Relaxed structures: Ia-3 Sc2O3(100) on I-42m Zr3GeO8(001)

1 cell of Sc2O3(100) on 4 of Zr3GeO8(001), with [010] along [100]; the film is strained by +1.8% and +1.8% in the plane and −1.6% along its normal. The learned potential PET-MAD placed the film on the substrate, for up to three pairs of terminations. DFT then relaxed up to 6 Å on each side of the interface, with the rest of the substrate held and the rest of the film rigid, and the same atoms of each slab alone.

The interface (16 Ge, 224 O, 64 Sc and 48 Zr atoms), relaxed in r2SCAN+rVV10:
352
Lattice="10.0177 0 0 0 10.0177 0 0 0 56" pbc="T T F"
O 1.334 1.342 7.017
O 6.343 1.342 7.017
O 3.663 3.671 7.016
O 8.671 3.671 7.016
O 1.334 6.351 7.017
O 6.343 6.351 7.017
O 3.663 8.68 7.016
O 8.671 8.68 7.016
Ge 2.499 2.505 7.722
Ge 7.508 2.505 7.722
Ge 2.499 7.514 7.722
Ge 7.508 7.514 7.722
Zr 5.003 0.002 7.953
Zr 10.012 0.002 7.953
Zr 5.003 5.011 7.953
Zr 10.012 5.011 7.953
O 3.58 1.425 8.684
O 8.589 1.425 8.684
O 1.418 3.585 8.685
O 6.427 3.585 8.685
O 3.58 6.434 8.684
O 8.589 6.434 8.684
O 1.418 8.594 8.685
O 6.427 8.594 8.685
O 0.961 0.966 9.619
O 5.97 0.966 9.619
O 4.038 4.044 9.618
O 9.047 4.044 9.618
O 0.961 5.975 9.619
O 5.97 5.975 9.619
O 4.038 9.053 9.618
O 9.047 9.053 9.618
Zr 2.501 0.003 10.509
Zr 7.51 0.003 10.509
Zr 5.007 2.507 10.508
Zr 10.016 2.507 10.508
Zr 2.501 5.012 10.509
Zr 7.51 5.012 10.509
Zr 5.007 7.516 10.508
Zr 10.016 7.516 10.508
O 3.478 1.532 11.439
O 8.487 1.532 11.439
O 1.53 3.48 11.438
O 6.539 3.48 11.438
O 3.478 6.541 11.439
O 8.487 6.541 11.439
O 1.53 8.489 11.438
O 6.539 8.489 11.438
O 1.069 1.069 12.201
O 6.078 1.069 12.201
O 3.94 3.94 12.201
O 8.949 3.94 12.201
O 1.069 6.078 12.201
O 6.078 6.078 12.201
O 3.94 8.949 12.201
O 8.949 8.949 12.201
Ge 0 0 13.138
Ge 5.009 0 13.138
Zr 2.504 2.504 13.138
Zr 7.513 2.504 13.138
Ge 0 5.009 13.138
Ge 5.009 5.009 13.138
Zr 2.504 7.513 13.138
Zr 7.513 7.513 13.138
O 3.94 1.069 14.075
O 8.949 1.069 14.075
O 1.069 3.94 14.075
O 6.078 3.94 14.075
O 3.94 6.078 14.075
O 8.949 6.078 14.075
O 1.069 8.949 14.075
O 6.078 8.949 14.075
O 1.519 1.519 14.8
O 6.528 1.519 14.8
O 3.49 3.49 14.8
O 8.499 3.49 14.8
O 1.519 6.528 14.8
O 6.528 6.528 14.8
O 3.49 8.499 14.8
O 8.499 8.499 14.8
Zr 2.504 0 15.752
Zr 7.513 0 15.752
Zr 0 2.504 15.752
Zr 5.009 2.504 15.752
Zr 2.504 5.009 15.752
Zr 7.513 5.009 15.752
Zr 0 7.513 15.752
Zr 5.009 7.513 15.752
O 4.023 0.986 16.703
O 9.032 0.986 16.703
O 0.986 4.023 16.703
O 5.994 4.023 16.703
O 4.023 5.994 16.703
O 9.032 5.994 16.703
O 0.986 9.032 16.703
O 5.994 9.032 16.703
O 1.435 1.435 17.428
O 6.444 1.435 17.428
O 3.573 3.573 17.428
O 8.582 3.573 17.428
O 1.435 6.444 17.428
O 6.444 6.444 17.428
O 3.573 8.582 17.428
O 8.582 8.582 17.428
Zr 0 0 18.365
Zr 5.009 0 18.365
Ge 2.504 2.504 18.365
Ge 7.513 2.504 18.365
Zr 0 5.009 18.365
Zr 5.009 5.009 18.365
Ge 2.504 7.513 18.365
Ge 7.513 7.513 18.365
O 3.573 1.435 19.302
O 8.582 1.435 19.302
O 1.435 3.573 19.302
O 6.444 3.573 19.302
O 3.573 6.444 19.302
O 8.582 6.444 19.302
O 1.435 8.582 19.302
O 6.444 8.582 19.302
O 0.986 0.986 20.027
O 5.994 0.986 20.027
O 4.023 4.023 20.027
O 9.032 4.023 20.027
O 0.986 5.994 20.027
O 5.994 5.994 20.027
O 4.023 9.032 20.027
O 9.032 9.032 20.027
Zr 2.504 0 20.979
Zr 7.513 0 20.979
Zr 0 2.504 20.979
Zr 5.009 2.504 20.979
Zr 2.504 5.009 20.979
Zr 7.513 5.009 20.979
Zr 0 7.513 20.979
Zr 5.009 7.513 20.979
O 3.478 1.528 21.916
O 8.506 1.511 21.907
O 1.533 3.478 21.916
O 6.523 3.496 21.906
O 3.5 6.517 21.95
O 8.491 6.543 21.937
O 1.512 8.506 21.949
O 6.538 8.481 21.936
O 6.066 1.046 22.602
O 8.962 3.961 22.602
O 1.069 6.093 22.647
O 3.943 8.929 22.647
O 1.087 1.07 22.688
O 3.924 3.936 22.688
O 6.094 6.08 22.715
O 8.937 8.944 22.715
Zr 7.514 2.503 23.527
Ge 10.004 0.026 23.603
Zr 2.506 2.502 23.636
Ge 5.027 4.979 23.602
Ge 10.016 5.013 23.572
Zr 2.506 7.511 23.583
Ge 5.013 10.01 23.572
Zr 7.515 7.512 23.661
O 3.898 1.032 24.479
O 8.955 1.133 24.477
O 6.074 3.872 24.478
O 1.113 3.973 24.478
O 8.978 6.098 24.538
O 6.055 8.926 24.538
O 3.97 6.041 24.565
O 1.043 8.981 24.565
O 6.505 1.471 25.095
O 8.523 3.535 25.095
O 1.497 6.524 25.242
O 3.515 8.497 25.243
O 1.501 1.552 25.381
O 3.51 3.451 25.38
O 6.563 6.511 25.414
O 8.467 8.512 25.415
Zr 2.539 5.026 26.128
Zr 2.472 9.995 26.129
Zr 5.166 2.503 26.207
Zr 9.862 2.501 26.205
Zr 0.022 7.543 26.192
Zr 4.988 7.475 26.191
Zr 7.392 0.08 26.269
Zr 7.636 4.923 26.271
O 9.063 0.865 27.031
O 5.963 4.142 27.029
O 3.847 0.99 27.131
O 1.164 4.013 27.131
O 9.028 6.195 27.288
O 3.572 6.424 27.28
O 1.44 8.595 27.28
O 6 8.826 27.286
O 6.392 1.454 27.612
O 8.637 3.549 27.612
Sc 4.996 0.361 28.793
Sc 0.019 4.636 28.794
Sc 7.52 2.495 29.089
Sc 2.507 7.508 29.081
O 0.874 6.265 29.638
O 4.142 8.749 29.64
O 8.937 1.21 29.9
O 3.695 1.421 29.891
O 1.324 3.575 29.889
O 6.102 3.781 29.899
O 6.303 1.104 30.252
O 8.735 3.887 30.253
O 3.515 6.278 30.344
O 1.502 8.735 30.346
Sc 0.069 2.47 31.049
Sc 4.953 2.521 31.049
Sc 2.846 0.046 31.094
Sc 2.175 4.946 31.093
Sc 7.845 0.248 31.25
Sc 7.192 4.744 31.249
Sc 0.206 7.486 31.192
Sc 4.813 7.525 31.19
O 1.32 1.084 32.038
O 3.701 3.908 32.038
O 8.722 6.127 31.994
O 6.316 8.883 31.995
O 5.997 6.155 32.313
O 9.04 8.855 32.315
O 1.42 6.524 32.423
O 3.6 8.486 32.423
O 8.642 1.599 32.49
O 6.397 3.393 32.489
O 4.017 1.179 32.555
O 1.005 3.813 32.556
Sc 7.519 7.505 33.097
Sc 2.51 2.495 33.197
Sc 0.035 0.367 33.532
Sc 4.985 4.624 33.531
Sc 0.004 5.339 33.537
Sc 5.017 9.671 33.537
Sc 2.51 7.505 33.92
Sc 7.52 2.496 33.966
O 5.999 1.176 34.566
O 9.041 3.816 34.568
O 4.029 6.177 34.568
O 0.991 8.831 34.568
O 1.418 1.528 34.689
O 3.604 3.462 34.689
O 8.621 6.543 34.686
O 6.418 8.467 34.687
O 8.715 1.096 35.062
O 6.325 3.896 35.06
O 1.314 6.107 35.06
O 3.708 8.901 35.06
Sc 0.008 2.496 35.959
Sc 5.016 2.498 35.96
Sc 2.863 5.002 35.96
Sc 7.873 5.001 35.96
Sc 0.007 7.503 35.961
Sc 5.015 7.503 35.958
Sc 2.159 10.005 35.96
Sc 7.167 10.008 35.959
O 3.705 1.096 36.857
O 1.317 3.895 36.858
O 6.325 6.108 36.858
O 8.716 8.902 36.86
O 6.425 1.528 37.23
O 8.613 3.462 37.23
O 3.614 6.543 37.233
O 1.41 8.465 37.231
O 9.04 6.178 37.35
O 0.99 1.174 37.352
O 4.032 3.817 37.351
O 5.998 8.831 37.35
Sc 2.511 2.497 38.03
Sc 7.519 7.504 38.032
Sc 5.013 0.351 38.38
Sc 0.006 4.641 38.38
Sc 5.015 5.36 38.381
Sc 0.007 9.65 38.381
Sc 7.52 2.495 38.73
Sc 2.512 7.505 38.731
O 9.038 1.168 39.411
O 6 3.822 39.411
O 0.99 6.185 39.409
O 4.032 8.825 39.411
O 3.612 1.534 39.528
O 1.409 3.459 39.529
O 6.427 6.537 39.532
O 8.613 8.471 39.531
O 6.323 1.098 39.903
O 8.717 3.893 39.903
O 3.706 6.105 39.904
O 1.316 8.905 39.903
Sc 0.006 2.494 40.8
Sc 5.016 2.494 40.804
Sc 2.158 4.999 40.801
Sc 7.168 4.997 40.803
Sc 0.007 7.507 40.803
Sc 5.017 7.505 40.802
Sc 2.864 10.01 40.803
Sc 7.872 10.01 40.802
O 1.316 1.099 41.701
O 3.708 3.893 41.703
O 8.714 6.105 41.7
O 6.325 8.904 41.701
O 8.623 1.534 42.075
O 6.419 3.456 42.074
O 1.416 6.537 42.073
O 3.604 8.47 42.072
O 4.032 1.169 42.192
O 0.989 3.822 42.193
O 5.999 6.183 42.195
O 9.041 8.826 42.194
Sc 2.509 2.495 42.849
Sc 7.519 7.505 42.812
Sc 0 0.319 43.222
Sc 5.021 4.673 43.221
Sc 0.03 5.371 43.218
Sc 4.989 9.638 43.218
Sc 2.511 7.504 43.542
Sc 7.52 2.496 43.649
O 3.997 6.195 44.199
O 1.024 8.811 44.199
O 8.67 6.598 44.271
O 6.369 8.41 44.272
O 5.997 1.147 44.437
O 1.402 1.506 44.358
O 3.619 3.483 44.358
O 9.044 3.842 44.435
O 1.332 6.07 44.709
O 3.691 8.936 44.71
O 8.716 1.143 44.766
O 6.326 3.846 44.768
Sc 0.146 2.46 45.547
Sc 4.876 2.531 45.545
Sc 7.852 5.274 45.528
Sc 7.188 9.731 45.528
Sc 2.871 5.12 45.636
Sc 2.149 9.887 45.634
Sc 0.057 7.391 45.739
Sc 4.963 7.615 45.742
O 6.264 6.147 46.32
O 8.777 8.863 46.324
O 3.501 1.248 46.363
O 1.521 3.741 46.37
O 8.939 6.163 46.904
O 3.675 6.457 46.905
O 1.35 8.546 46.9
O 6.101 8.843 46.907
O 0.789 1.319 47.217
O 4.234 3.667 47.214
Sc 2.511 2.493 47.448
Sc 5.137 5.474 47.833
Sc 9.909 9.525 47.838
Sc 7.521 7.501 47.921
O 6.329 6.336 48.992
O 8.709 8.665 48.993

The strained slab of Ia-3 Sc2O3(100) alone (96 O and 64 Sc atoms), relaxed in r2SCAN+rVV10:
160
Lattice="10.0177 0 0 0 10.0177 0 0 0 34.56" pbc="T T F"
O 6.318 1.353 6.66
O 8.724 3.635 6.66
Sc 7.521 2.494 7.729
Sc 5.119 0.479 7.807
Sc 9.924 4.506 7.807
Sc 2.512 7.501 8.189
O 0.793 6.315 8.466
O 4.231 8.688 8.467
O 8.941 1.148 8.751
O 3.675 1.458 8.759
O 1.35 3.527 8.76
O 6.101 3.837 8.751
O 6.259 1.124 9.333
O 8.783 3.861 9.333
O 3.492 6.265 9.294
O 1.533 8.738 9.293
Sc 0.056 2.386 9.917
Sc 4.968 2.599 9.916
Sc 2.88 0.104 10.02
Sc 2.146 4.881 10.021
Sc 7.854 0.264 10.127
Sc 7.189 4.722 10.127
Sc 0.157 7.466 10.107
Sc 4.868 7.538 10.108
O 1.336 1.062 10.95
O 3.689 3.923 10.949
O 8.718 6.149 10.895
O 6.324 8.854 10.896
O 5.997 6.151 11.227
O 9.045 8.852 11.227
O 1.406 6.515 11.31
O 3.618 8.489 11.31
O 8.666 1.589 11.385
O 6.377 3.396 11.385
O 4.009 1.184 11.459
O 1.016 3.801 11.46
Sc 7.522 7.502 12.008
Sc 2.512 2.492 12.111
Sc 0.033 0.357 12.435
Sc 4.992 4.628 12.434
Sc 0 5.327 12.434
Sc 5.025 9.677 12.434
Sc 7.522 2.493 12.847
Sc 2.512 7.502 12.811
O 6.001 1.173 13.466
O 9.042 3.813 13.468
O 4.031 6.174 13.469
O 0.992 8.828 13.469
O 1.419 1.525 13.589
O 3.605 3.459 13.589
O 8.623 6.54 13.586
O 6.42 8.464 13.587
O 8.716 1.093 13.962
O 6.327 3.893 13.96
O 1.316 6.104 13.96
O 3.71 8.898 13.96
Sc 0.01 2.493 14.859
Sc 5.018 2.495 14.86
Sc 2.865 4.999 14.86
Sc 7.875 4.998 14.86
Sc 0.008 7.5 14.861
Sc 5.017 7.5 14.858
Sc 2.161 10.002 14.86
Sc 7.169 10.005 14.859
O 3.707 1.093 15.757
O 1.318 3.892 15.759
O 6.327 6.105 15.758
O 8.718 8.899 15.76
O 6.427 1.525 16.13
O 8.615 3.458 16.13
O 3.616 6.54 16.133
O 1.411 8.462 16.132
O 9.042 6.175 16.25
O 0.992 1.171 16.252
O 4.034 3.814 16.252
O 5.999 8.828 16.25
Sc 2.513 2.494 16.93
Sc 7.521 7.501 16.932
Sc 5.015 0.348 17.28
Sc 0.007 4.638 17.28
Sc 5.017 5.357 17.281
Sc 0.008 9.647 17.281
Sc 7.521 2.492 17.63
Sc 2.513 7.502 17.631
O 9.04 1.165 18.311
O 6.001 3.819 18.311
O 0.992 6.182 18.309
O 4.034 8.822 18.311
O 3.614 1.531 18.429
O 1.411 3.456 18.43
O 6.428 6.534 18.432
O 8.614 8.468 18.431
O 6.325 1.095 18.803
O 8.719 3.89 18.803
O 3.708 6.102 18.804
O 1.318 8.902 18.803
Sc 0.008 2.491 19.7
Sc 5.017 2.491 19.704
Sc 2.16 4.996 19.701
Sc 7.17 4.994 19.703
Sc 0.009 7.504 19.703
Sc 5.019 7.502 19.702
Sc 2.866 10.007 19.703
Sc 7.874 10.007 19.702
O 1.318 1.096 20.601
O 3.709 3.89 20.603
O 8.716 6.102 20.6
O 6.327 8.901 20.601
O 8.625 1.531 20.976
O 6.42 3.453 20.974
O 1.418 6.534 20.973
O 3.606 8.467 20.973
O 4.033 1.166 21.093
O 0.991 3.819 21.093
O 6.001 6.18 21.095
O 9.043 8.823 21.094
Sc 2.511 2.492 21.749
Sc 7.52 7.502 21.712
Sc 0.001 0.316 22.122
Sc 5.023 4.67 22.121
Sc 0.031 5.368 22.118
Sc 4.991 9.635 22.119
Sc 2.512 7.501 22.443
Sc 7.522 2.493 22.549
O 3.999 6.192 23.099
O 1.026 8.808 23.099
O 8.671 6.595 23.171
O 6.37 8.407 23.172
O 5.999 1.144 23.337
O 1.404 1.503 23.258
O 3.621 3.481 23.258
O 9.046 3.839 23.335
O 1.334 6.067 23.609
O 3.693 8.933 23.61
O 8.717 1.14 23.666
O 6.328 3.843 23.668
Sc 0.148 2.457 24.447
Sc 4.878 2.528 24.445
Sc 7.854 5.271 24.428
Sc 7.19 9.728 24.428
Sc 2.873 5.117 24.536
Sc 2.151 9.883 24.534
Sc 0.059 7.388 24.639
Sc 4.964 7.612 24.642
O 6.266 6.144 25.22
O 8.779 8.86 25.224
O 3.502 1.244 25.264
O 1.523 3.738 25.27
O 8.941 6.16 25.805
O 3.677 6.454 25.805
O 1.351 8.543 25.8
O 6.103 8.84 25.807
O 0.791 1.316 26.117
O 4.236 3.664 26.114
Sc 2.513 2.49 26.348
Sc 5.138 5.472 26.733
Sc 9.911 9.522 26.738
Sc 7.522 7.498 26.821
O 6.331 6.333 27.892
O 8.711 8.662 27.893

The interface (16 Ge, 224 O, 64 Sc and 48 Zr atoms), relaxed in r2SCAN+rVV10:
352
Lattice="10.0177 0 0 0 10.0177 0 0 0 56" pbc="T T F"
O 1.163 1.177 7.002
O 6.172 1.177 7.002
O 3.839 3.853 7.003
O 8.848 3.853 7.003
O 1.163 6.186 7.002
O 6.172 6.186 7.002
O 3.839 8.861 7.003
O 8.848 8.861 7.003
Zr 2.498 0.009 7.959
Zr 7.507 0.009 7.959
Zr 5.004 2.514 7.96
Zr 10.013 2.514 7.96
Zr 2.498 5.018 7.959
Zr 7.507 5.018 7.959
Zr 5.004 7.523 7.96
Zr 10.013 7.523 7.96
O 3.505 1.508 8.852
O 8.514 1.508 8.852
O 1.502 3.511 8.85
O 6.511 3.511 8.85
O 3.505 6.516 8.852
O 8.514 6.516 8.852
O 1.502 8.52 8.85
O 6.511 8.52 8.85
O 1.074 1.077 9.678
O 6.083 1.077 9.678
O 3.936 3.934 9.677
O 8.945 3.934 9.677
O 1.074 6.085 9.678
O 6.083 6.085 9.678
O 3.936 8.943 9.677
O 8.945 8.943 9.677
Ge 0 0 10.588
Ge 5.009 0 10.588
Zr 2.503 2.506 10.564
Zr 7.512 2.506 10.564
Ge 0 5.009 10.588
Ge 5.009 5.009 10.588
Zr 2.503 7.514 10.564
Zr 7.512 7.514 10.564
O 3.93 1.078 11.5
O 8.939 1.078 11.5
O 1.079 3.932 11.501
O 6.088 3.932 11.501
O 3.93 6.087 11.5
O 8.939 6.087 11.5
O 1.079 8.941 11.501
O 6.088 8.941 11.501
O 1.519 1.519 12.244
O 6.528 1.519 12.244
O 3.49 3.49 12.244
O 8.499 3.49 12.244
O 1.519 6.528 12.244
O 6.528 6.528 12.244
O 3.49 8.499 12.244
O 8.499 8.499 12.244
Zr 2.504 0 13.195
Zr 7.513 0 13.195
Zr 0 2.504 13.195
Zr 5.009 2.504 13.195
Zr 2.504 5.009 13.195
Zr 7.513 5.009 13.195
Zr 0 7.513 13.195
Zr 5.009 7.513 13.195
O 4.023 0.986 14.147
O 9.032 0.986 14.147
O 0.986 4.023 14.147
O 5.994 4.023 14.147
O 4.023 5.994 14.147
O 9.032 5.994 14.147
O 0.986 9.032 14.147
O 5.994 9.032 14.147
O 1.435 1.435 14.872
O 6.444 1.435 14.872
O 3.573 3.573 14.872
O 8.582 3.573 14.872
O 1.435 6.444 14.872
O 6.444 6.444 14.872
O 3.573 8.582 14.872
O 8.582 8.582 14.872
Zr 0 0 15.809
Zr 5.009 0 15.809
Ge 2.504 2.504 15.809
Ge 7.513 2.504 15.809
Zr 0 5.009 15.809
Zr 5.009 5.009 15.809
Ge 2.504 7.513 15.809
Ge 7.513 7.513 15.809
O 3.573 1.435 16.746
O 8.582 1.435 16.746
O 1.435 3.573 16.746
O 6.444 3.573 16.746
O 3.573 6.444 16.746
O 8.582 6.444 16.746
O 1.435 8.582 16.746
O 6.444 8.582 16.746
O 0.986 0.986 17.471
O 5.994 0.986 17.471
O 4.023 4.023 17.471
O 9.032 4.023 17.471
O 0.986 5.994 17.471
O 5.994 5.994 17.471
O 4.023 9.032 17.471
O 9.032 9.032 17.471
Zr 2.504 0 18.422
Zr 7.513 0 18.422
Zr 0 2.504 18.422
Zr 5.009 2.504 18.422
Zr 2.504 5.009 18.422
Zr 7.513 5.009 18.422
Zr 0 7.513 18.422
Zr 5.009 7.513 18.422
O 3.49 1.519 19.374
O 8.499 1.519 19.374
O 1.519 3.49 19.374
O 6.528 3.49 19.374
O 3.49 6.528 19.374
O 8.499 6.528 19.374
O 1.519 8.499 19.374
O 6.528 8.499 19.374
O 1.069 1.069 20.099
O 6.078 1.069 20.099
O 3.94 3.94 20.099
O 8.949 3.94 20.099
O 1.069 6.078 20.099
O 6.078 6.078 20.099
O 3.94 8.949 20.099
O 8.949 8.949 20.099
Ge 0 0 21.036
Ge 5.009 0 21.036
Zr 2.504 2.504 21.036
Zr 7.513 2.504 21.036
Ge 0 5.009 21.036
Ge 5.009 5.009 21.036
Zr 2.504 7.513 21.036
Zr 7.513 7.513 21.036
O 8.962 1.095 21.946
O 6.064 8.923 21.947
O 3.939 1.073 21.961
O 1.048 3.922 21.969
O 6.083 3.943 21.959
O 3.963 6.098 21.968
O 8.946 6.077 21.959
O 1.069 8.945 21.961
O 6.509 1.493 22.632
O 8.518 8.522 22.63
O 1.534 1.509 22.746
O 3.473 3.488 22.733
O 1.54 6.525 22.735
O 3.473 8.509 22.745
O 8.466 3.464 22.785
O 6.562 6.553 22.789
Zr 5.022 2.473 23.628
Zr 10.012 2.468 23.64
Zr 5.003 7.543 23.639
Zr 10 7.534 23.623
Zr 7.513 10.016 23.59
Zr 2.501 0 23.707
Zr 2.506 5.006 23.706
Zr 7.514 5.009 23.727
O 9.062 0.918 24.519
O 5.921 4.055 24.546
O 9.128 5.935 24.542
O 5.984 9.071 24.522
O 4.024 0.979 24.591
O 0.973 3.95 24.595
O 4.059 6.037 24.592
O 1.003 9.007 24.595
O 6.475 1.488 25.206
O 8.571 8.496 25.207
O 3.546 3.658 25.421
O 1.491 6.322 25.426
O 1.415 1.43 25.564
O 8.451 3.65 25.593
O 6.608 6.327 25.599
O 3.622 8.546 25.565
Zr 5.163 0.024 26.215
Zr 9.974 4.945 26.189
Zr 5.075 5.041 26.19
Zr 9.883 9.96 26.214
Ge 2.481 2.587 26.39
Ge 2.553 7.396 26.394
Ge 7.359 2.395 26.506
Ge 7.689 7.59 26.509
O 8.761 1.476 27.069
O 6.285 8.506 27.071
O 3.697 1.582 27.195
O 6.195 3.616 27.241
O 8.859 6.37 27.241
O 1.335 8.4 27.195
O 1.498 3.83 27.283
O 3.537 6.153 27.286
O 6.27 1.045 27.636
O 8.78 8.936 27.636
Sc 4.947 2.122 28.823
Sc 0.085 7.858 28.823
Sc 7.524 9.999 29.006
Sc 2.516 4.99 29.095
O 4.193 3.812 29.591
O 0.84 6.169 29.593
O 3.685 1.071 29.944
O 8.942 1.249 29.904
O 6.105 8.729 29.904
O 1.346 8.908 29.945
O 6.305 1.378 30.251
O 8.744 8.6 30.251
O 1.528 3.76 30.369
O 3.503 6.218 30.371
Sc 2.829 2.421 31.149
Sc 2.201 7.556 31.149
Sc 0.052 10.015 31.068
Sc 4.978 9.981 31.067
Sc 7.846 2.216 31.241
Sc 0.206 5 31.201
Sc 4.825 4.977 31.201
Sc 7.202 7.761 31.24
O 6.32 3.614 32.006
O 8.729 6.363 32.005
O 1.313 1.388 32.06
O 3.717 8.59 32.06
O 9.044 3.634 32.319
O 6.004 6.343 32.319
O 3.609 4.01 32.432
O 1.422 5.966 32.432
O 8.642 0.876 32.501
O 6.406 9.101 32.501
O 4.016 1.3 32.593
O 1.014 8.677 32.594
Sc 7.524 4.988 33.104
Sc 2.515 9.997 33.223
Sc 0.031 2.109 33.548
Sc 4.999 7.868 33.546
Sc 5.025 2.825 33.553
Sc 0.005 7.151 33.553
Sc 2.515 4.988 33.934
Sc 7.524 9.997 33.98
O 6.003 1.299 34.581
O 0.995 3.662 34.583
O 4.034 6.316 34.583
O 9.045 8.677 34.583
O 1.422 0.947 34.704
O 6.423 4.025 34.702
O 8.626 5.95 34.701
O 3.608 9.031 34.704
O 8.719 1.379 35.076
O 3.713 3.591 35.075
O 1.319 6.386 35.075
O 6.33 8.597 35.075
Sc 2.164 2.487 35.975
Sc 7.172 2.485 35.974
Sc 0.011 4.99 35.976
Sc 5.02 4.99 35.972
Sc 2.868 7.491 35.975
Sc 7.878 7.492 35.975
Sc 0.013 9.997 35.974
Sc 5.021 9.995 35.975
O 3.71 1.379 36.872
O 8.721 3.591 36.875
O 6.329 6.385 36.873
O 1.321 8.597 36.873
O 6.43 0.947 37.245
O 1.414 4.028 37.246
O 3.619 5.95 37.248
O 8.618 9.031 37.245
O 0.995 1.301 37.367
O 6.002 3.662 37.365
O 9.045 6.315 37.365
O 4.037 8.676 37.366
Sc 7.524 4.989 38.047
Sc 2.516 9.996 38.045
Sc 5.018 2.124 38.395
Sc 0.011 2.843 38.396
Sc 5.02 7.133 38.396
Sc 0.01 7.852 38.395
Sc 2.516 4.988 38.746
Sc 7.524 9.998 38.745
O 9.043 1.307 39.426
O 4.036 3.668 39.425
O 0.995 6.308 39.424
O 6.004 8.671 39.426
O 3.617 0.941 39.543
O 8.617 4.022 39.546
O 6.431 5.956 39.547
O 1.414 9.034 39.544
O 6.328 1.377 39.918
O 1.321 3.588 39.917
O 3.71 6.388 39.919
O 8.722 8.6 39.918
Sc 2.869 2.483 40.818
Sc 7.877 2.482 40.817
Sc 0.012 4.986 40.818
Sc 5.022 4.988 40.816
Sc 2.163 7.494 40.816
Sc 7.173 7.496 40.817
Sc 0.011 9.998 40.815
Sc 5.02 9.999 40.819
O 1.321 1.376 41.716
O 6.33 3.589 41.716
O 8.719 6.388 41.714
O 3.712 8.599 41.718
O 8.628 0.941 42.09
O 3.609 4.022 42.087
O 1.421 5.955 42.088
O 6.423 9.037 42.089
O 4.036 1.306 42.207
O 9.046 3.667 42.209
O 6.004 6.31 42.209
O 0.993 8.671 42.208
Sc 7.523 4.988 42.827
Sc 2.514 9.997 42.863
Sc 0.004 2.156 43.237
Sc 4.994 2.855 43.233
Sc 0.034 7.122 43.232
Sc 5.026 7.819 43.236
Sc 2.515 4.989 43.557
Sc 7.525 9.997 43.664
O 1.029 3.682 44.214
O 4.002 6.298 44.214
O 6.373 4.083 44.287
O 8.674 5.895 44.286
O 1.407 0.969 44.373
O 3.624 9.009 44.372
O 6.002 1.328 44.452
O 9.049 8.651 44.45
O 3.696 3.557 44.725
O 1.337 6.422 44.724
O 8.72 1.332 44.781
O 6.331 8.647 44.783
Sc 7.193 2.762 45.543
Sc 7.857 7.218 45.543
Sc 0.15 0.015 45.562
Sc 2.154 2.606 45.649
Sc 4.881 9.962 45.559
Sc 2.876 7.373 45.65
Sc 4.967 4.878 45.757
Sc 0.062 5.101 45.754
O 8.782 3.63 46.339
O 6.268 6.346 46.335
O 3.505 1.228 46.378
O 1.526 8.751 46.385
O 6.106 3.65 46.922
O 1.354 3.947 46.915
O 3.68 6.036 46.92
O 8.944 6.33 46.919
O 0.794 1.156 47.231
O 4.239 8.825 47.229
Sc 2.515 10 47.463
Sc 5.141 7.018 47.848
Sc 9.914 2.968 47.852
Sc 7.525 4.991 47.936
O 8.714 3.828 49.008
O 6.334 6.156 49.007
